Relaxed structures: Fm-3m NaF(100) on C2/c GdNbO4(110)

6 cells of NaF(100) on 2 of GdNbO4(110), with [01-1] along [1-10]; the film is strained by +2.8% and −2.3% in the plane and +0.2% along its normal. The learned potential PET-MAD placed the film on the substrate, for up to three pairs of terminations. DFT then relaxed up to 6 Å on each side of the interface, with the rest of the substrate held and the rest of the film rigid, and the same atoms of each slab alone.

The interface (48 F, 16 Gd, 48 Na, 16 Nb and 64 O atoms), relaxed in r2SCAN+rVV10:
192
Lattice="-2.3486 6.1138 0 -7.8414 -6.1138 0 0 0 50.4" pbc="T T F"
O -6.197 -0.032 7.084
O -1.101 -0.032 7.084
Gd -7.646 -1.77 7.55
Gd -2.551 -1.77 7.55
O -6.821 -3.855 7.661
O -4.074 2.259 7.661
O -6.539 2.837 7.994
O -1.444 2.837 7.994
Nb -7.978 -5.205 8.331
Nb -5.232 0.909 8.331
O -8.979 -0.415 8.66
O -3.884 -0.415 8.66
O -6.532 -1.724 9.335
O -3.785 4.39 9.335
Nb -5.327 -3.182 9.506
Nb -2.581 2.932 9.506
O -6.339 1.056 9.92
O -1.244 1.056 9.92
O -6.493 -4.421 10.377
O -3.746 1.692 10.377
O -9.238 -2.451 10.731
O -4.143 -2.451 10.731
Gd -7.935 -0.452 10.778
Gd -2.84 -0.452 10.778
Gd -8.106 -4.032 11.979
O -6.803 -2.061 12.014
Gd -5.359 2.081 11.979
O -4.057 4.053 12.014
O -9.518 -0.102 12.412
O -4.423 -0.102 12.412
O -6.97 0.532 12.718
O -1.875 0.533 12.718
Nb -5.573 -1.406 13.226
Nb -2.827 4.708 13.226
O -4.38 -2.799 13.487
O -1.633 3.314 13.487
O -6.966 -4.013 13.983
O -4.219 2.101 13.983
Nb -8.121 0.708 14.245
Nb -3.026 0.708 14.245
O -6.724 -1.231 14.753
O -1.629 -1.231 14.753
O -9.271 -0.596 15.059
O -4.176 -0.596 15.059
Gd -8.32 -2.781 15.51
O -6.927 1.371 15.497
O -1.832 1.371 15.497
Gd -5.573 3.333 15.51
Gd -5.772 -0.223 16.743
Gd -0.677 -0.223 16.743
O -7.165 -4.375 16.756
O -4.418 1.738 16.756
O -4.82 -2.408 17.195
O -2.074 3.706 17.195
O -7.368 -1.773 17.501
O -4.621 4.34 17.501
Nb -5.971 -3.712 18.009
Nb -3.225 2.402 18.009
O -7.126 1.009 18.27
O -2.031 1.009 18.27
O -9.712 -0.205 18.767
O -4.617 -0.205 18.767
Nb -8.518 -1.598 19.028
Nb -3.424 -1.598 19.028
O -7.122 -3.537 19.536
O -4.375 2.577 19.536
O -4.574 -2.902 19.842
O -1.828 3.212 19.842
O -7.323 -0.936 20.282
O -2.226 -0.931 20.263
Gd -5.975 1.024 20.31
Gd -0.879 1.032 20.28
Gd -6.145 -2.539 21.541
O -9.917 -0.58 21.516
O -4.824 -0.576 21.548
Gd -3.436 3.575 21.512
O -2.463 1.429 21.939
O -7.528 1.403 22.051
O -7.727 -4.102 22.278
O -4.996 2.035 22.338
Nb -8.763 0.113 22.778
Nb -3.648 0.167 22.783
O -7.533 -1.278 23.027
O -2.455 -1.268 22.992
O -2.32 3.579 23.584
O -5.111 -2.596 23.684
Nb -1.06 2.184 23.806
Nb -6.159 2.144 23.915
O -7.524 -5.864 24.287
O -4.803 0.297 24.276
O -2.224 0.897 24.58
O -7.205 0.859 24.845
Gd -3.64 4.875 24.881
Gd -6.412 -1.29 24.956
O -7.863 -3.156 25.087
O -5.143 3.079 25.142
Na -3.928 1.358 26.222
F -2.829 3.455 26.776
F -4.92 -0.989 26.874
F -1.563 -0.173 27.04
Na -8.578 -3.991 27.067
F -7.478 -1.67 27.215
Na -2.838 -1.978 27.345
Na -5.577 -3.067 27.43
Na -9.571 -0.835 27.354
Na -6.866 0.391 27.435
F -6.591 -4.927 27.566
F -5.847 2.171 27.628
F -8.675 -3.882 29.474
Na -1.703 0.168 29.492
Na -2.919 3.195 29.51
Na -7.689 -1.881 29.596
F -2.64 -1.845 29.585
F -9.798 -0.9 29.59
Na -4.724 -0.804 29.595
Na -6.569 -4.922 29.717
F -5.613 -2.862 29.661
F -6.808 0.157 29.686
F -3.745 1.16 29.655
Na -5.823 2.178 29.75
F -6.556 -4.922 31.93
Na -8.658 -3.901 31.873
Na -5.621 -2.879 31.928
F -7.721 -1.882 31.898
Na -2.612 -1.854 31.893
Na -9.81 -0.866 31.893
F -4.705 -0.848 31.911
Na -6.797 0.157 31.936
F -1.679 0.169 31.874
Na -3.765 1.176 31.911
F -2.886 3.224 31.877
F -5.877 2.208 31.954
Na -6.538 -4.927 34.196
F -8.628 -3.908 34.196
F -5.623 -2.889 34.196
Na -7.713 -1.87 34.196
F -2.618 -1.87 34.196
F -9.802 -0.851 34.196
Na -4.707 -0.851 34.196
F -6.797 0.168 34.196
Na -1.702 0.168 34.196
F -3.792 1.187 34.196
Na -5.882 2.206 34.196
Na -2.876 3.225 34.196
F -6.538 -4.927 36.473
Na -8.628 -3.908 36.473
Na -5.623 -2.889 36.473
F -7.713 -1.87 36.473
Na -2.618 -1.87 36.473
Na -9.802 -0.851 36.473
F -4.707 -0.851 36.473
Na -6.797 0.168 36.473
F -1.702 0.168 36.473
Na -3.792 1.187 36.473
F -5.882 2.206 36.473
F -2.876 3.225 36.473
Na -6.538 -4.927 38.75
F -8.628 -3.908 38.75
F -5.623 -2.889 38.75
Na -7.713 -1.87 38.75
F -2.618 -1.87 38.75
F -9.802 -0.851 38.75
Na -4.707 -0.851 38.75
F -6.797 0.168 38.75
Na -1.702 0.168 38.75
F -3.792 1.187 38.75
Na -5.882 2.206 38.75
Na -2.876 3.225 38.75
F -6.532 -4.922 41.036
Na -8.621 -3.905 41.042
Na -5.616 -2.886 41.042
F -7.706 -1.865 41.036
Na -2.611 -1.867 41.042
Na -9.795 -0.849 41.042
F -4.701 -0.846 41.036
Na -6.79 0.17 41.042
F -1.696 0.173 41.036
Na -3.785 1.189 41.042
F -5.876 2.211 41.036
F -2.87 3.229 41.036
Na -6.538 -4.929 43.315
F -8.627 -3.908 43.35
F -5.622 -2.889 43.35
Na -7.712 -1.872 43.315
F -2.616 -1.87 43.35
F -9.801 -0.851 43.35
Na -4.707 -0.853 43.315
F -6.796 0.168 43.35
Na -1.701 0.166 43.315
F -3.791 1.187 43.35
Na -5.881 2.204 43.315
Na -2.876 3.223 43.315

The strained slab of Fm-3m NaF(100) alone (48 F and 48 Na atoms), relaxed in r2SCAN+rVV10:
96
Lattice="-2.3486 6.1138 0 -7.8414 -6.1138 0 0 0 30.24" pbc="T T F"
F -6.525 -4.926 7.113
Na -8.614 -3.907 7.13
Na -5.609 -2.887 7.13
F -7.699 -1.869 7.114
Na -2.604 -1.869 7.13
Na -9.79 -0.85 7.129
F -4.694 -0.849 7.114
Na -6.784 0.169 7.132
F -1.689 0.17 7.114
Na -3.779 1.189 7.132
F -5.868 2.208 7.116
F -2.863 3.227 7.113
Na -6.524 -4.925 9.407
F -8.616 -3.905 9.413
F -5.61 -2.887 9.413
Na -7.699 -1.868 9.409
F -2.605 -1.867 9.413
F -9.79 -0.848 9.413
Na -4.695 -0.849 9.409
F -6.784 0.17 9.413
Na -1.69 0.171 9.41
F -3.779 1.19 9.414
Na -5.869 2.21 9.412
Na -2.863 3.229 9.409
F -6.527 -4.924 11.701
Na -8.619 -3.904 11.702
Na -5.613 -2.887 11.702
F -7.702 -1.867 11.701
Na -2.607 -1.868 11.702
Na -9.792 -0.848 11.701
F -4.696 -0.849 11.701
Na -6.786 0.17 11.701
F -1.691 0.171 11.702
Na -3.781 1.189 11.702
F -5.871 2.208 11.701
F -2.866 3.228 11.701
Na -6.529 -4.923 13.989
F -8.618 -3.904 13.989
F -5.613 -2.885 13.989
Na -7.703 -1.866 13.989
F -2.608 -1.866 13.989
F -9.793 -0.847 13.989
Na -4.698 -0.847 13.989
F -6.788 0.172 13.989
Na -1.693 0.172 13.989
F -3.782 1.191 13.989
Na -5.872 2.21 13.989
Na -2.867 3.229 13.989
F -6.529 -4.923 16.266
Na -8.618 -3.904 16.266
Na -5.613 -2.885 16.266
F -7.703 -1.866 16.266
Na -2.608 -1.866 16.266
Na -9.793 -0.847 16.266
F -4.698 -0.847 16.266
Na -6.788 0.172 16.266
F -1.693 0.172 16.266
Na -3.782 1.191 16.266
F -5.872 2.21 16.266
F -2.867 3.229 16.266
Na -6.529 -4.923 18.543
F -8.618 -3.904 18.543
F -5.613 -2.885 18.543
Na -7.703 -1.866 18.543
F -2.608 -1.866 18.543
F -9.793 -0.847 18.543
Na -4.698 -0.847 18.543
F -6.788 0.172 18.543
Na -1.693 0.172 18.543
F -3.782 1.191 18.543
Na -5.872 2.21 18.543
Na -2.867 3.229 18.543
F -6.523 -4.918 20.83
Na -8.611 -3.902 20.835
Na -5.606 -2.883 20.835
F -7.697 -1.861 20.83
Na -2.601 -1.864 20.835
Na -9.786 -0.845 20.835
F -4.692 -0.843 20.83
Na -6.78 0.174 20.835
F -1.686 0.176 20.83
Na -3.775 1.193 20.835
F -5.866 2.214 20.83
F -2.861 3.233 20.83
Na -6.528 -4.925 23.108
F -8.617 -3.905 23.143
F -5.612 -2.885 23.143
Na -7.702 -1.868 23.108
F -2.607 -1.866 23.143
F -9.791 -0.848 23.143
Na -4.697 -0.849 23.108
F -6.786 0.171 23.143
Na -1.692 0.17 23.108
F -3.781 1.19 23.143
Na -5.871 2.208 23.108
Na -2.866 3.227 23.108
